Relaxed structures from a DFT study of ClF3 adsorbed on bare rutile SnO2(110)

They can include metastable forms and reference structures, such as a clean host or a free molecule. Learned potentials proposed many of the starting structures, and made any amorphous part.

A slab (1 Cl, 3 F, 96 O and 48 Sn atoms), relaxed in r2SCAN+rVV10 with the first 72 atoms held:
148
Lattice="11.7086 0 0 4.0184 10.9974 0 0 0 34" pbc="T T F"
O 7.163 0.916 5
O 9.784 2.749 5
O 12.405 4.582 5
O 3.318 6.415 5
O 5.939 8.248 5
O 8.56 10.081 5
Sn 5.852 0 6.164
Sn 8.473 1.833 6.164
Sn 11.095 3.666 6.164
Sn 13.716 5.498 6.164
Sn 4.628 7.331 6.164
Sn 7.25 9.164 6.164
O 9.682 0.104 6.285
O 4.644 1.728 6.286
O 12.303 1.937 6.285
O 7.265 3.561 6.286
O 3.216 3.77 6.285
O 9.886 5.394 6.286
O 5.837 5.603 6.285
O 12.507 7.226 6.286
O 8.458 7.436 6.285
O 3.42 9.059 6.286
O 11.079 9.269 6.285
O 6.041 10.892 6.286
Sn 11.706 0 6.57
Sn 2.619 1.833 6.57
Sn 5.24 3.666 6.57
Sn 7.861 5.498 6.57
Sn 10.482 7.331 6.57
Sn 13.104 9.164 6.57
O 7.163 0.916 7.616
O 9.784 2.749 7.616
O 12.405 4.582 7.616
O 3.318 6.415 7.616
O 5.939 8.248 7.616
O 8.56 10.08 7.616
O 11.706 0 8.556
O 2.619 1.833 8.556
O 5.24 3.666 8.556
O 7.861 5.499 8.556
O 10.482 7.332 8.556
O 13.103 9.165 8.556
Sn 7.163 0.916 9.634
Sn 9.784 2.749 9.634
Sn 12.405 4.582 9.634
Sn 3.317 6.415 9.634
Sn 5.939 8.248 9.634
Sn 8.56 10.081 9.634
O 9.226 0.756 9.745
O 5.099 1.077 9.744
O 11.848 2.589 9.745
O 7.72 2.91 9.744
O 2.76 4.421 9.745
O 10.341 4.743 9.744
O 5.381 6.254 9.745
O 12.962 6.576 9.744
O 8.002 8.087 9.745
O 3.875 8.409 9.744
O 10.623 9.92 9.745
O 6.496 10.242 9.744
Sn 1.308 0.916 9.898
Sn 3.929 2.749 9.898
Sn 6.551 4.582 9.898
Sn 9.172 6.415 9.898
Sn 11.793 8.248 9.898
Sn 14.414 10.081 9.898
O 11.706 0 11.166
O 2.619 1.833 11.166
O 5.24 3.666 11.166
O 7.861 5.498 11.166
O 10.482 7.331 11.166
O 13.104 9.164 11.166
O 7.169 0.907 11.714
O 9.813 2.756 11.723
O 12.411 4.573 11.748
O 3.289 6.409 11.726
O 5.931 8.258 11.714
O 8.551 10.09 11.72
Sn 5.853 0.001 12.989
Sn 8.479 1.839 12.962
Sn 4.619 7.325 12.965
Sn 7.248 9.163 12.986
O 4.691 1.673 13.121
O 7.305 3.506 13.128
Sn 11.111 3.68 13.05
O 3.186 3.826 13.142
Sn 13.698 5.487 13.058
O 5.796 5.66 13.127
O 12.538 7.174 13.149
O 8.413 7.495 13.129
O 11.035 9.327 13.125
O 9.65 0.158 13.154
Sn 2.629 1.84 13.22
O 12.266 1.977 13.183
O 9.919 5.343 13.152
Sn 7.858 5.5 13.248
O 3.458 9.012 13.152
Sn 13.096 9.16 13.228
O 6.073 10.836 13.16
Sn 15.723 10.993 13.238
Sn 5.246 3.668 13.252
Sn 10.477 7.331 13.256
O 7.171 0.915 14.325
O 9.762 2.727 14.31
O 3.335 6.446 14.325
O 5.932 8.248 14.318
O 8.555 10.085 14.333
O 12.408 4.571 14.427
O 2.683 1.824 15.224
O 13.069 9.181 15.241
O 5.274 3.649 15.269
O 7.825 5.526 15.263
O 10.449 7.374 15.269
O 4.024 10.952 15.307
Sn 7.155 0.916 16.31
Sn 9.762 2.769 16.285
Sn 3.31 6.428 16.309
Sn 5.946 8.239 16.298
Sn 8.559 10.085 16.318
O 11.762 2.559 16.517
O 2.777 4.49 16.488
Sn 12.407 4.576 16.533
O 10.331 4.68 16.478
O 13.024 6.572 16.519
O 9.2 0.809 16.615
Sn 1.363 0.962 16.554
O 5.126 1.025 16.611
O 7.748 2.842 16.603
O 5.33 6.326 16.608
O 7.958 8.159 16.617
O 3.923 8.395 16.618
O 10.587 9.98 16.607
Sn 14.355 10.051 16.622
O 6.508 10.196 16.59
Sn 3.939 2.788 16.729
Sn 6.548 4.59 16.719
Sn 9.174 6.4 16.712
Sn 11.784 8.227 16.727
O 2.582 1.832 17.834
O 0.022 0.015 17.91
O 5.258 3.666 17.9
O 7.848 5.512 17.881
O 10.468 7.328 17.884
O 13.102 9.196 17.87
F 12.385 4.488 18.451
Cl 11.301 1.093 19.315
F 14.692 10.768 20.005
F 10.85 1.949 20.722

A slab (96 O and 48 Sn atoms), relaxed in r2SCAN+rVV10 with the first 72 atoms held:
144
Lattice="11.7086 0 0 4.0184 10.9974 0 0 0 30" pbc="T T F"
O 7.163 0.916 5
O 9.784 2.749 5
O 12.405 4.582 5
O 3.318 6.415 5
O 5.939 8.248 5
O 8.56 10.081 5
Sn 5.852 0 6.164
Sn 8.473 1.833 6.164
Sn 11.095 3.666 6.164
Sn 13.716 5.498 6.164
Sn 4.628 7.331 6.164
Sn 7.25 9.164 6.164
O 9.682 0.104 6.285
O 4.644 1.728 6.286
O 12.303 1.937 6.285
O 7.265 3.561 6.286
O 3.216 3.77 6.285
O 9.886 5.394 6.286
O 5.837 5.603 6.285
O 12.507 7.226 6.286
O 8.458 7.436 6.285
O 3.42 9.059 6.286
O 11.079 9.269 6.285
O 6.041 10.892 6.286
Sn 11.706 0 6.57
Sn 2.619 1.833 6.57
Sn 5.24 3.666 6.57
Sn 7.861 5.498 6.57
Sn 10.482 7.331 6.57
Sn 13.104 9.164 6.57
O 7.163 0.916 7.616
O 9.784 2.749 7.616
O 12.405 4.582 7.616
O 3.318 6.415 7.616
O 5.939 8.248 7.616
O 8.56 10.08 7.616
O 11.706 0 8.556
O 2.619 1.833 8.556
O 5.24 3.666 8.556
O 7.861 5.499 8.556
O 10.482 7.332 8.556
O 13.103 9.165 8.556
Sn 7.163 0.916 9.634
Sn 9.784 2.749 9.634
Sn 12.405 4.582 9.634
Sn 3.317 6.415 9.634
Sn 5.939 8.248 9.634
Sn 8.56 10.081 9.634
O 9.226 0.756 9.745
O 5.099 1.077 9.744
O 11.848 2.589 9.745
O 7.72 2.91 9.744
O 2.76 4.421 9.745
O 10.341 4.743 9.744
O 5.381 6.254 9.745
O 12.962 6.576 9.744
O 8.002 8.087 9.745
O 3.875 8.409 9.744
O 10.623 9.92 9.745
O 6.496 10.242 9.744
Sn 1.308 0.916 9.898
Sn 3.929 2.749 9.898
Sn 6.551 4.582 9.898
Sn 9.172 6.415 9.898
Sn 11.793 8.248 9.898
Sn 14.414 10.081 9.898
O 11.706 0 11.166
O 2.619 1.833 11.166
O 5.24 3.666 11.166
O 7.861 5.498 11.166
O 10.482 7.331 11.166
O 13.104 9.164 11.166
O 7.205 0.913 11.737
O 12.358 4.584 11.737
O 3.298 6.433 11.722
O 5.958 8.227 11.729
O 8.577 10.055 11.721
O 9.772 2.774 11.769
Sn 5.863 0.009 12.966
Sn 13.704 5.49 12.969
Sn 4.627 7.329 12.997
Sn 7.25 9.164 12.996
O 9.661 0.165 13.145
O 4.683 1.669 13.128
Sn 8.496 1.85 13.093
O 7.281 3.499 13.142
Sn 11.073 3.646 13.09
O 3.169 3.824 13.131
O 5.779 5.653 13.112
O 3.477 9.007 13.109
O 6.089 10.832 13.133
Sn 2.623 1.83 13.248
O 12.274 1.988 13.164
O 9.916 5.365 13.238
Sn 7.838 5.48 13.195
O 12.532 7.183 13.196
Sn 10.484 7.335 13.232
O 8.432 7.487 13.205
Sn 13.128 9.18 13.189
O 11.047 9.309 13.202
Sn 0.009 0.004 13.26
Sn 5.225 3.66 13.255
O 7.139 0.866 14.336
O 12.423 4.626 14.328
O 3.302 6.424 14.338
O 8.574 10.071 14.327
O 5.953 8.232 14.353
O 9.77 2.776 14.476
O 7.723 5.479 15.191
O 13.232 9.179 15.189
O 2.672 1.789 15.265
O 5.168 3.686 15.277
O 4.069 10.951 15.277
O 10.468 7.392 15.414
Sn 7.16 0.905 16.326
Sn 12.416 4.577 16.31
Sn 3.321 6.423 16.327
Sn 5.943 8.231 16.344
Sn 8.547 10.087 16.305
O 11.878 2.667 16.423
O 9.145 0.72 16.484
O 7.656 2.835 16.451
Sn 9.031 6.291 16.454
Sn 11.95 8.355 16.46
O 5.145 0.99 16.629
Sn 9.775 2.739 16.649
O 2.716 4.508 16.634
O 10.442 4.858 16.57
O 5.346 6.298 16.628
O 12.963 6.557 16.629
O 3.913 8.356 16.636
O 6.544 10.153 16.631
Sn 1.307 0.95 16.71
Sn 3.912 2.738 16.726
Sn 6.498 4.507 16.749
O 8.03 8.114 16.651
O 10.576 9.901 16.657
Sn 14.459 10.133 16.748
O 7.861 5.515 17.816
O 13.094 9.13 17.84
O 0.032 0.023 17.907
O 2.628 1.813 17.894
O 5.186 3.651 17.928
O 9.775 2.889 18.546
